Relaxed structures: R-3m Pt3Te4(0001) on Fm-3m Ni(110)

5 cells of Pt3Te4(0001) on 8 of Ni(110), with [10-10] along [001]; the film is strained by +0.2% and −1.8% in the plane and +1.4% along its normal. The learned potential PET-MAD placed the film on the substrate, for up to three pairs of terminations. DFT then relaxed up to 6 Å on each side of the interface, with the rest of the substrate held and the rest of the film rigid, and the same atoms of each slab alone.

The interface (80 Ni, 15 Pt and 20 Te atoms), relaxed in r2SCAN+rVV10:
115
Lattice="0 6.938 0 -9.8118 -3.469 0 0 0 35.84" pbc="T T F"
Ni -8.585 -1.735 6.818
Ni -6.132 -1.735 6.818
Ni -8.585 1.734 6.818
Ni -6.132 1.735 6.818
Ni -3.679 1.735 6.818
Ni -1.226 1.734 6.818
Ni -3.679 5.204 6.818
Ni -1.226 5.204 6.818
Ni -7.359 0 8.044
Ni -4.906 0 8.044
Ni -2.453 0 8.044
Ni 0 0 8.044
Ni -7.359 3.469 8.044
Ni -4.906 3.469 8.044
Ni -2.453 3.469 8.044
Ni 0 3.469 8.044
Ni -8.585 -1.735 9.271
Ni -6.132 -1.735 9.271
Ni -8.585 1.734 9.271
Ni -6.132 1.735 9.271
Ni -3.679 1.735 9.271
Ni -1.226 1.734 9.271
Ni -3.679 5.204 9.271
Ni -1.226 5.204 9.271
Ni -7.359 0 10.497
Ni -4.906 0 10.497
Ni -2.453 0 10.497
Ni 0 0 10.497
Ni -7.359 3.469 10.497
Ni -4.906 3.469 10.497
Ni -2.453 3.469 10.497
Ni 0 3.469 10.497
Ni -8.585 -1.735 11.724
Ni -6.132 -1.735 11.724
Ni -8.585 1.734 11.724
Ni -6.132 1.735 11.724
Ni -3.679 1.735 11.724
Ni -1.226 1.734 11.724
Ni -3.679 5.204 11.724
Ni -1.226 5.204 11.724
Ni -7.357 -0.002 12.947
Ni -2.454 -0.001 12.946
Ni -7.358 3.468 12.95
Ni -4.905 3.467 12.947
Ni -0.002 3.466 12.948
Ni -0.001 6.937 12.949
Ni -4.905 -0.002 12.954
Ni -2.454 3.467 12.954
Ni -8.585 -1.74 14.164
Ni -6.132 -1.738 14.167
Ni -8.586 1.735 14.158
Ni -6.129 1.726 14.165
Ni -3.684 1.731 14.173
Ni -1.226 1.731 14.168
Ni -3.675 5.201 14.172
Ni -1.229 5.194 14.165
Ni -9.81 0 15.393
Ni -7.361 0 15.394
Ni -4.901 -0.026 15.42
Ni -2.454 0.012 15.392
Ni -2.458 3.442 15.421
Ni -7.351 3.46 15.399
Ni -4.904 3.481 15.393
Ni -0.007 6.928 15.401
Ni -8.586 -1.757 16.607
Ni -6.149 -1.728 16.622
Ni -8.584 1.745 16.593
Ni -6.107 1.712 16.607
Ni -3.713 1.726 16.635
Ni -1.208 1.739 16.625
Ni -3.645 5.193 16.632
Ni -1.253 5.182 16.608
Ni -9.781 0.033 17.806
Ni -7.387 0.029 17.807
Ni -2.436 0.03 17.787
Ni -7.345 3.429 17.837
Ni -4.925 3.501 17.787
Ni -0.011 6.894 17.837
Ni -4.901 -0.067 17.896
Ni -2.456 3.405 17.899
Te -8.569 1.787 19.343
Te -6.538 -1.697 19.367
Te -0.778 1.768 19.376
Te -4.624 1.772 19.508
Te -2.681 5.241 19.521
Pt -8.562 -0.534 20.656
Pt -6.61 2.918 20.734
Pt -0.701 6.384 20.747
Pt -4.639 -0.603 20.799
Pt -2.672 2.863 20.804
Pt -8.562 -2.805 22.176
Pt -6.618 0.623 22.198
Pt -0.696 4.085 22.206
Pt -2.671 0.578 22.266
Pt -4.644 4.049 22.261
Te -6.604 -1.652 23.445
Te -8.562 1.849 23.428
Te -0.706 1.809 23.448
Te -4.65 1.758 23.48
Te -2.663 5.222 23.483
Te -8.565 -0.501 26.169
Te -4.641 -0.501 26.169
Te -6.603 2.968 26.169
Te -2.678 2.968 26.169
Te -0.716 6.437 26.169
Pt -8.566 -2.8 27.572
Pt -6.604 0.669 27.572
Pt -2.679 0.669 27.572
Pt -4.641 4.138 27.572
Pt -0.717 4.138 27.572
Te -6.604 -1.625 28.995
Te -8.566 1.844 28.995
Te -4.641 1.844 28.995
Te -0.717 1.844 28.995
Te -2.679 5.313 28.995

The strained slab of R-3m Pt3Te4(0001) alone (15 Pt and 20 Te atoms), relaxed in r2SCAN+rVV10:
35
Lattice="0 6.938 0 -9.8118 -3.469 0 0 0 23.04" pbc="T T F"
Te -6.599 -1.759 6.801
Te -8.561 1.71 6.801
Te -4.636 1.71 6.801
Te -0.712 1.71 6.801
Te -2.674 5.179 6.801
Pt -8.561 -0.577 8.035
Pt -4.637 -0.577 8.035
Pt -6.599 2.892 8.035
Pt -2.674 2.892 8.035
Pt -0.712 6.361 8.035
Pt -8.565 -2.879 9.511
Pt -6.603 0.59 9.511
Pt -2.678 0.59 9.511
Pt -4.64 4.059 9.511
Pt -0.716 4.059 9.511
Te -6.607 -1.698 10.759
Te -8.569 1.771 10.759
Te -4.645 1.771 10.759
Te -0.72 1.771 10.759
Te -2.682 5.24 10.759
Te -8.565 -0.511 13.451
Te -4.64 -0.511 13.451
Te -6.602 2.958 13.451
Te -2.678 2.958 13.451
Te -0.715 6.427 13.451
Pt -8.565 -2.81 14.855
Pt -6.603 0.659 14.855
Pt -2.678 0.659 14.855
Pt -4.641 4.128 14.855
Pt -0.716 4.128 14.855
Te -6.603 -1.635 16.278
Te -8.565 1.834 16.278
Te -4.641 1.834 16.278
Te -0.716 1.834 16.278
Te -2.678 5.303 16.278

The interface (80 Ni, 15 Pt and 20 Te atoms), relaxed in r2SCAN+rVV10:
115
Lattice="0 6.938 0 -9.8118 -3.469 0 0 0 35.84" pbc="T T F"
Ni -8.585 -1.735 6.878
Ni -6.132 -1.735 6.878
Ni -8.585 1.734 6.878
Ni -6.132 1.735 6.878
Ni -3.679 1.735 6.878
Ni -1.226 1.734 6.878
Ni -3.679 5.204 6.878
Ni -1.226 5.204 6.878
Ni -7.359 0 8.104
Ni -4.906 0 8.104
Ni -2.453 0 8.104
Ni 0 0 8.104
Ni -7.359 3.469 8.104
Ni -4.906 3.469 8.104
Ni -2.453 3.469 8.104
Ni 0 3.469 8.104
Ni -8.585 -1.735 9.331
Ni -6.132 -1.735 9.331
Ni -8.585 1.734 9.331
Ni -6.132 1.735 9.331
Ni -3.679 1.735 9.331
Ni -1.226 1.734 9.331
Ni -3.679 5.204 9.331
Ni -1.226 5.204 9.331
Ni -7.359 0 10.557
Ni -4.906 0 10.557
Ni -2.453 0 10.557
Ni 0 0 10.557
Ni -7.359 3.469 10.557
Ni -4.906 3.469 10.557
Ni -2.453 3.469 10.557
Ni 0 3.469 10.557
Ni -8.585 -1.735 11.784
Ni -6.132 -1.735 11.784
Ni -8.585 1.734 11.784
Ni -6.132 1.735 11.784
Ni -3.679 1.735 11.784
Ni -1.226 1.734 11.784
Ni -3.679 5.204 11.784
Ni -1.226 5.204 11.784
Ni -7.359 -0.001 13.01
Ni -4.905 -0.001 13.01
Ni -2.453 -0.002 13
Ni -7.359 3.466 13.005
Ni -4.905 3.466 13.004
Ni -2.452 3.466 13.016
Ni 0 3.467 13
Ni -0.001 6.935 13.016
Ni -8.588 -1.741 14.228
Ni -6.132 -1.735 14.222
Ni -8.584 1.736 14.229
Ni -6.131 1.725 14.228
Ni -3.681 1.736 14.229
Ni -1.221 1.729 14.232
Ni -3.677 5.197 14.228
Ni -1.231 5.197 14.232
Ni -9.811 0.01 15.439
Ni -2.454 0.01 15.438
Ni -7.354 3.468 15.45
Ni -4.911 3.469 15.45
Ni -7.368 -0.007 15.461
Ni -4.896 -0.008 15.462
Ni -2.447 3.446 15.481
Ni -0.007 6.916 15.481
Ni -8.607 -1.754 16.673
Ni -6.133 -1.725 16.654
Ni -8.569 1.74 16.683
Ni -6.132 1.716 16.676
Ni -3.695 1.74 16.685
Ni -1.197 1.729 16.691
Ni -3.657 5.185 16.672
Ni -1.257 5.197 16.692
Ni -9.801 0.027 17.828
Ni -2.461 0.026 17.826
Ni -7.371 -0.039 17.905
Ni -4.892 -0.04 17.909
Ni -7.335 3.497 17.871
Ni -4.93 3.499 17.868
Ni -2.45 3.414 17.97
Ni -0.003 6.884 17.967
Te -6.137 -1.711 19.413
Te -8.171 1.759 19.443
Te -4.105 1.762 19.444
Te -0.26 1.791 19.578
Te -2.205 5.262 19.579
Pt -6.137 2.843 20.924
Pt -8.088 -0.637 21.01
Pt -4.186 -0.639 21.012
Pt -2.214 2.817 21.064
Pt -0.247 6.287 21.063
Te -6.137 0.558 22.345
Te -2.225 0.516 22.445
Te -8.073 3.99 22.378
Te -4.201 3.987 22.379
Te -0.239 3.987 22.444
Te -6.129 -1.675 25.008
Te -8.092 1.794 25.008
Te -4.167 1.794 25.008
Te -0.242 1.794 25.008
Te -2.205 5.263 25.008
Pt -8.089 -0.497 26.257
Pt -4.165 -0.497 26.257
Pt -6.127 2.972 26.257
Pt -2.202 2.972 26.257
Pt -0.24 6.441 26.257
Pt -8.091 -2.797 27.741
Pt -6.129 0.672 27.741
Pt -2.204 0.672 27.741
Pt -4.166 4.141 27.741
Pt -0.242 4.141 27.741
Te -6.129 -1.618 28.972
Te -8.092 1.851 28.972
Te -4.167 1.851 28.972
Te -0.242 1.851 28.972
Te -2.205 5.32 28.972

The strained slab of R-3m Pt3Te4(0001) alone (15 Pt and 20 Te atoms), relaxed in r2SCAN+rVV10:
35
Lattice="0 6.938 0 -9.8118 -3.469 0 0 0 23.04" pbc="T T F"
Te -6.14 -1.774 6.826
Te -8.103 1.695 6.826
Te -4.178 1.695 6.826
Te -0.253 1.695 6.827
Te -2.216 5.164 6.826
Pt -8.102 -0.603 8.235
Pt -4.177 -0.603 8.235
Pt -6.14 2.866 8.235
Pt -2.215 2.866 8.235
Pt -0.253 6.335 8.235
Te -6.139 0.569 9.625
Te -2.215 0.57 9.625
Te -8.102 4.038 9.625
Te -4.177 4.038 9.625
Te -0.253 4.038 9.625
Te -6.132 -1.705 12.314
Te -8.095 1.764 12.314
Te -4.17 1.764 12.314
Te -0.245 1.764 12.314
Te -2.208 5.233 12.314
Pt -8.092 -0.528 13.563
Pt -4.168 -0.527 13.563
Pt -6.13 2.942 13.563
Pt -2.205 2.942 13.563
Pt -0.243 6.41 13.563
Pt -8.094 -2.827 15.047
Pt -6.132 0.642 15.047
Pt -2.207 0.642 15.047
Pt -4.169 4.111 15.047
Pt -0.245 4.111 15.047
Te -6.132 -1.648 16.279
Te -8.095 1.821 16.279
Te -4.17 1.821 16.279
Te -0.245 1.821 16.279
Te -2.208 5.29 16.279
